Relaxed structures from a DFT study of these cases:
- rutile TiO2 with 2 Sb for Ti and 2 N for O in 8 formula units; lowest arrangement found, stress-free
- anatase TiO2 with 2 Sb for Ti and 2 N for O in 8 formula units; lowest arrangement found, stress-free
- α-PbO2-type TiO2 with 2 Sb for Ti and 2 N for O in 8 formula units; lowest arrangement found, stress-free

They can include metastable forms, forms that only their symmetry keeps from distorting, and reference structures, such as a clean host or a free molecule. Many lattices were held, and may come from another functional. Learned potentials proposed many of the starting structures, and made any amorphous part.

A crystal, started in the rutile structure (2 N, 14 O, 2 Sb and 6 Ti atoms), loosely relaxed in PBEsol with the lattice free:
24
Lattice="4.644 4.6373 0.002 4.6386 -4.6318 0.0086 -4.6481 0.0015 -6.0375" pbc="T T T"
N -1.408 -1.486 -6.025
Ti 2.4 2.288 -4.57
Sb 2.356 -2.359 -4.537
O 0.968 -0.923 -4.503
O 3.742 0.846 -4.521
N -0.839 0.894 -4.471
O 0.89 3.687 -4.531
Ti 4.676 0.018 -3.123
O 1.383 -3.256 -3.029
O 3.221 -1.413 -2.968
Ti -0.034 0.082 -2.954
O 1.453 1.371 -2.957
O 3.242 3.173 -3.044
O 3.767 0.916 -1.561
Ti 2.346 2.311 -1.644
O 3.747 -3.783 -1.504
O 0.898 -0.953 -1.472
O 5.59 -0.912 -1.547
Ti 2.355 -2.268 -1.433
Ti 0.064 -0.081 -0.033
Sb 4.641 -0.025 -0.017
O 1.405 1.375 -0.039
O 6.112 1.371 -0.009
O 3.244 3.222 -0.042

A crystal, started in the rutile structure (2 N, 14 O, 2 Sb and 6 Ti atoms), loosely relaxed in PBEsol with the lattice free:
24
Lattice="4.6656 4.6666 0.0002 4.6346 -4.6355 -0.0056 -4.6467 -0.0193 -6.0029" pbc="T T T"
O 1.396 -3.204 -5.983
O 3.224 -1.385 -5.956
Ti -0.047 0.065 -5.964
O 0.916 -0.899 -4.517
O -0.893 0.906 -4.523
O 3.75 0.9 -4.515
Sb 2.347 2.352 -4.521
N 0.893 3.761 -4.483
Ti 2.267 -2.275 -4.43
Ti 4.678 -0.011 -3.082
O 1.411 -3.194 -3.001
O 3.197 -1.409 -3.007
Ti -0.022 -0.099 -2.987
O 1.426 1.364 -2.988
N 3.315 3.242 -2.99
Ti 2.419 -2.395 -1.564
O 3.734 -3.715 -1.535
O 0.909 -0.889 -1.468
O 5.519 -0.865 -1.517
Sb 2.332 2.364 -1.477
O 3.74 0.906 -1.438
O 3.269 -1.415 -0.06
Ti 0.067 -0.071 -0.009
O 6.097 1.413 -0.038

A crystal, started in the rutile structure (Ti3SbNO7), loosely relaxed in PBEsol with the lattice free:
{"group": "Imm2", "cell": {"a": 6.533, "b": 6.57, "c": 12.104}, "sites": [["N", "4c", 0.1936, 0, 0.1296], ["O", "4c", 0.197, 0, 0.6313], ["O", "4c", 0.1972, 0, 0.8779], ["O", "4c", 0.1981, 0, 0.381], ["O", "4d", 0, 0.3014, 0.7605], ["O", "4d", 0, 0.3052, 0.5007], ["O", "4d", 0, 0.3087, 0.2544], ["O", "4d", 0, 0.3095, 0.0051], ["Sb", "2a", 0, 0, 0.5052], ["Sb", "2b", 0, 0.5, 0.6323], ["Ti", "2a", 0, 0, 0.013], ["Ti", "2a", 0, 0, 0.2454], ["Ti", "2a", 0, 0, 0.7687], ["Ti", "2b", 0, 0.5, 0.1261], ["Ti", "2b", 0, 0.5, 0.3659], ["Ti", "2b", 0, 0.5, 0.8867]]}

A crystal, started in the rutile structure (Ti3SbNO7), loosely relaxed in PBEsol with the lattice free:
{"group": "Cm", "cell": {"a": 13.669, "b": 6.558, "c": 6.614, "beta": 118.68}, "sites": [["N", "2a", 0.1229, 0, 0.3198], ["N", "2a", 0.3759, 0, 0.1733], ["O", "2a", 0.121, 0, 0.9191], ["O", "2a", 0.1277, 0.5, 0.8184], ["O", "2a", 0.1296, 0.5, 0.4279], ["O", "2a", 0.3712, 0.5, 0.6731], ["O", "2a", 0.3758, 0.5, 0.066], ["O", "2a", 0.3774, 0, 0.5765], ["O", "4b", 0.0023, 0.3076, 0.9976], ["O", "4b", 0.2506, 0.1951, 0.7495], ["O", "4b", 0.2513, 0.3117, 0.2465], ["O", "4b", 0.4995, 0.3092, 0.5024], ["Sb", "2a", 0.0029, 0.5, 0.4973], ["Sb", "2a", 0.2484, 0, 0.2443], ["Ti", "2a", 0.0047, 0, 0.0191], ["Ti", "2a", 0.1201, 0.5, 0.1197], ["Ti", "2a", 0.1323, 0, 0.6246], ["Ti", "2a", 0.2607, 0.5, 0.7646], ["Ti", "2a", 0.376, 0.5, 0.3914], ["Ti", "2a", 0.3763, 0, 0.8874]]}

A crystal, started in the rutile structure (Ti3SbNO7), relaxed in PBEsol with the lattice free:
{"group": "Cm", "cell": {"a": 13.708, "b": 6.573, "c": 6.538, "beta": 118.37}, "sites": [["N", "2a", 0.3745, 0.5, 0.6829], ["N", "2a", 0.3748, 0.5, 0.0771], ["O", "2a", 0.1257, 0.5, 0.436], ["O", "2a", 0.1264, 0.5, 0.8285], ["O", "2a", 0.1316, 0, 0.3324], ["O", "2a", 0.1317, 0, 0.9399], ["O", "2a", 0.3774, 0, 0.1871], ["O", "2a", 0.3791, 0, 0.5789], ["O", "4b", 0.0039, 0.3111, 0.0096], ["O", "4b", 0.009, 0.1991, 0.5144], ["O", "4b", 0.2477, 0.3004, 0.2537], ["O", "4b", 0.2534, 0.1895, 0.7582], ["Sb", "2a", 0.0037, 0, 0.0079], ["Sb", "2a", 0.3788, 0.5, 0.384], ["Ti", "2a", 0.0121, 0.5, 0.5276], ["Ti", "2a", 0.1251, 0.5, 0.1404], ["Ti", "2a", 0.1338, 0, 0.6408], ["Ti", "2a", 0.2567, 0.5, 0.7635], ["Ti", "2a", 0.2636, 0, 0.2738], ["Ti", "2a", 0.373, 0, 0.8877]]}

A crystal, started in the rutile structure (Ti3SbNO7), relaxed in r2SCAN+rVV10 with the lattice free:
{"group": "Imm2", "cell": {"a": 6.518, "b": 6.557, "c": 12.08}, "sites": [["N", "4c", 0.1974, 0, 0.1318], ["O", "4c", 0.1956, 0, 0.6291], ["O", "4c", 0.196, 0, 0.8765], ["O", "4c", 0.1965, 0, 0.3813], ["O", "4d", 0, 0.3008, 0.7588], ["O", "4d", 0, 0.3013, 0.4993], ["O", "4d", 0, 0.3099, 0.0031], ["O", "4d", 0, 0.3104, 0.2544], ["Sb", "2a", 0, 0, 0.0037], ["Sb", "2b", 0, 0.5, 0.6287], ["Ti", "2a", 0, 0, 0.2493], ["Ti", "2a", 0, 0, 0.4949], ["Ti", "2a", 0, 0, 0.7439], ["Ti", "2b", 0, 0.5, 0.1344], ["Ti", "2b", 0, 0.5, 0.3741], ["Ti", "2b", 0, 0.5, 0.8824]]}

A crystal, started in the rutile structure (Ti3SbNO7), relaxed in LDA with the lattice free:
{"group": "Imm2", "cell": {"a": 6.478, "b": 6.518, "c": 11.976}, "sites": [["N", "4c", 0.1972, 0, 0.1328], ["O", "4c", 0.1954, 0, 0.6286], ["O", "4c", 0.1966, 0, 0.3812], ["O", "4c", 0.1966, 0, 0.8756], ["O", "4d", 0, 0.2998, 0.7599], ["O", "4d", 0, 0.3005, 0.4982], ["O", "4d", 0, 0.3099, 0.2538], ["O", "4d", 0, 0.3108, 0.0036], ["Sb", "2a", 0, 0, 0.0039], ["Sb", "2b", 0, 0.5, 0.6285], ["Ti", "2a", 0, 0, 0.2516], ["Ti", "2a", 0, 0, 0.4958], ["Ti", "2a", 0, 0, 0.7439], ["Ti", "2b", 0, 0.5, 0.134], ["Ti", "2b", 0, 0.5, 0.3733], ["Ti", "2b", 0, 0.5, 0.882]]}

A crystal, started in the columbite structure (Ti3SbNO7), loosely relaxed in PBEsol with the lattice free:
{"group": "C2", "cell": {"a": 9.17, "b": 11.19, "c": 4.956, "beta": 90.13}, "sites": [["N", "4c", 0.1203, 0.4417, 0.6703], ["O", "4c", 0.1117, 0.0599, 0.1709], ["O", "4c", 0.1123, 0.9422, 0.6702], ["O", "4c", 0.1201, 0.5613, 0.161], ["O", "4c", 0.1328, 0.809, 0.1655], ["O", "4c", 0.1353, 0.189, 0.677], ["O", "4c", 0.1354, 0.6948, 0.6679], ["O", "4c", 0.1411, 0.3028, 0.1763], ["Sb", "2a", 0, 0.4136, 0], ["Sb", "2b", 0, 0.5789, 0.5], ["Ti", "2a", 0, 0.9117, 0], ["Ti", "2b", 0, 0.088, 0.5], ["Ti", "4c", 0.24, 0.1656, 0.0088], ["Ti", "4c", 0.2407, 0.8382, 0.4921]]}

A crystal, started in the columbite structure (Ti3SbNO7), loosely relaxed in PBEsol with the lattice free:
{"group": "Cc", "cell": {"a": 9.163, "b": 11.18, "c": 4.965, "beta": 90.25}, "sites": [["N", "4a", 0.3813, 0.0595, 0.0948], ["O", "4a", 0.1106, 0.0599, 0.419], ["O", "4a", 0.1214, 0.4399, 0.9239], ["O", "4a", 0.133, 0.1903, 0.9156], ["O", "4a", 0.1385, 0.3087, 0.4192], ["O", "4a", 0.362, 0.1998, 0.5764], ["O", "4a", 0.3647, 0.3104, 0.0742], ["O", "4a", 0.3867, 0.4418, 0.5781], ["Sb", "4a", 0.4934, 0.0826, 0.754], ["Ti", "4a", 0.0021, 0.0877, 0.7449], ["Ti", "4a", 0.2428, 0.164, 0.2436], ["Ti", "4a", 0.2613, 0.3365, 0.7437]]}

A crystal, started in the columbite structure (Ti3SbNO7), loosely relaxed in PBEsol with the lattice free:
{"group": "P-1", "cell": {"a": 4.979, "b": 7.202, "c": 7.22, "alpha": 100.92, "beta": 90.02, "gamma": 90.05}, "sites": [["N", "2i", 0.4232, 0.3096, 0.4171], ["O", "2i", 0.0758, 0.5808, 0.6971], ["O", "2i", 0.0767, 0.3029, 0.9183], ["O", "2i", 0.0806, 0.0769, 0.1895], ["O", "2i", 0.0876, 0.8087, 0.4236], ["O", "2i", 0.4149, 0.577, 0.1853], ["O", "2i", 0.4173, 0.8069, 0.9221], ["O", "2i", 0.4273, 0.0757, 0.6975], ["Sb", "2i", 0.2531, 0.3279, 0.6706], ["Ti", "2i", 0.2431, 0.8462, 0.1537], ["Ti", "2i", 0.257, 0.8248, 0.6611], ["Ti", "2i", 0.2649, 0.3342, 0.1796]]}

A crystal, started in the columbite structure (Ti3SbNO7), loosely relaxed in PBEsol with the lattice free:
{"group": "P-1", "cell": {"a": 4.969, "b": 7.226, "c": 7.232, "alpha": 78.71, "beta": 89.92, "gamma": 89.6}, "sites": [["N", "2i", 0.0874, 0.6803, 0.9327], ["O", "2i", 0.0791, 0.4402, 0.6622], ["O", "2i", 0.082, 0.9438, 0.1755], ["O", "2i", 0.0836, 0.1696, 0.4487], ["O", "2i", 0.4177, 0.4453, 0.1791], ["O", "2i", 0.4232, 0.6759, 0.4462], ["O", "2i", 0.4237, 0.1714, 0.9429], ["O", "2i", 0.4247, 0.9461, 0.6723], ["Sb", "2i", 0.241, 0.4179, 0.9176], ["Ti", "2i", 0.2506, 0.9167, 0.9094], ["Ti", "2i", 0.2509, 0.3995, 0.4298], ["Ti", "2i", 0.2533, 0.9186, 0.4065]]}

A crystal, started in the columbite structure (Ti3SbNO7), loosely relaxed in PBEsol with the lattice free:
{"group": "P2_1", "cell": {"a": 7.208, "b": 4.937, "c": 7.256, "beta": 100.61}, "sites": [["N", "2a", 0.0883, 0.9198, 0.9303], ["O", "2a", 0.0781, 0.5756, 0.4483], ["O", "2a", 0.1965, 0.4335, 0.8231], ["O", "2a", 0.1966, 0.078, 0.3355], ["O", "2a", 0.3112, 0.924, 0.6612], ["O", "2a", 0.3145, 0.5811, 0.1794], ["O", "2a", 0.4219, 0.0867, 0.0525], ["O", "2a", 0.4224, 0.422, 0.5582], ["Sb", "2a", 0.1643, 0.2522, 0.0811], ["Ti", "2a", 0.1572, 0.2447, 0.5837], ["Ti", "2a", 0.3317, 0.7674, 0.8956], ["Ti", "2a", 0.3453, 0.7501, 0.4132]]}

A crystal, started in the columbite structure (Ti3SbNO7), relaxed in PBEsol with the lattice free:
{"group": "Pc", "cell": {"a": 7.212, "b": 4.974, "c": 7.2, "beta": 100.89}, "sites": [["N", "2a", 0.9426, 0.1751, 0.8325], ["O", "2a", 0.0592, 0.3394, 0.173], ["O", "2a", 0.1772, 0.1767, 0.5596], ["O", "2a", 0.3321, 0.3264, 0.9472], ["O", "2a", 0.4433, 0.1732, 0.3276], ["O", "2a", 0.5523, 0.3278, 0.6731], ["O", "2a", 0.6631, 0.1724, 0.0592], ["O", "2a", 0.8219, 0.3415, 0.4409], ["Sb", "2a", 0.9164, 0.0027, 0.5789], ["Ti", "2a", 0.0937, 0.489, 0.9054], ["Ti", "2a", 0.4167, 0.0014, 0.0929], ["Ti", "2a", 0.582, 0.4971, 0.9089]]}

A crystal, started in the columbite structure (Ti3SbNO7), loosely relaxed in r2SCAN+rVV10 with the lattice free:
{"group": "Pc", "cell": {"a": 7.194, "b": 4.975, "c": 7.196, "beta": 100.94}, "sites": [["N", "2a", 0.0582, 0.1738, 0.1683], ["O", "2a", 0.1776, 0.3396, 0.5586], ["O", "2a", 0.3349, 0.172, 0.94], ["O", "2a", 0.4473, 0.3283, 0.3266], ["O", "2a", 0.5569, 0.173, 0.6722], ["O", "2a", 0.668, 0.3264, 0.0533], ["O", "2a", 0.8234, 0.1756, 0.4397], ["O", "2a", 0.9406, 0.337, 0.8268], ["Sb", "2a", 0.0827, 0.0027, 0.4214], ["Ti", "2a", 0.4179, 0.4967, 0.0908], ["Ti", "2a", 0.5836, 0.0012, 0.9073], ["Ti", "2a", 0.9084, 0.4876, 0.0955]]}

A crystal, started in the columbite structure (Ti3SbNO7), loosely relaxed in LDA with the lattice free:
{"group": "Pc", "cell": {"a": 7.153, "b": 4.938, "c": 7.138, "beta": 100.79}, "sites": [["N", "2a", 0.9423, 0.1749, 0.8325], ["O", "2a", 0.0594, 0.3393, 0.1728], ["O", "2a", 0.177, 0.1771, 0.5597], ["O", "2a", 0.3323, 0.3262, 0.947], ["O", "2a", 0.4432, 0.1724, 0.3282], ["O", "2a", 0.5527, 0.3286, 0.6724], ["O", "2a", 0.6629, 0.1726, 0.0596], ["O", "2a", 0.8225, 0.3421, 0.4406], ["Sb", "2a", 0.9162, 0.0027, 0.5791], ["Ti", "2a", 0.0935, 0.4893, 0.9058], ["Ti", "2a", 0.4167, 0.0005, 0.0917], ["Ti", "2a", 0.5816, 0.4979, 0.9098]]}
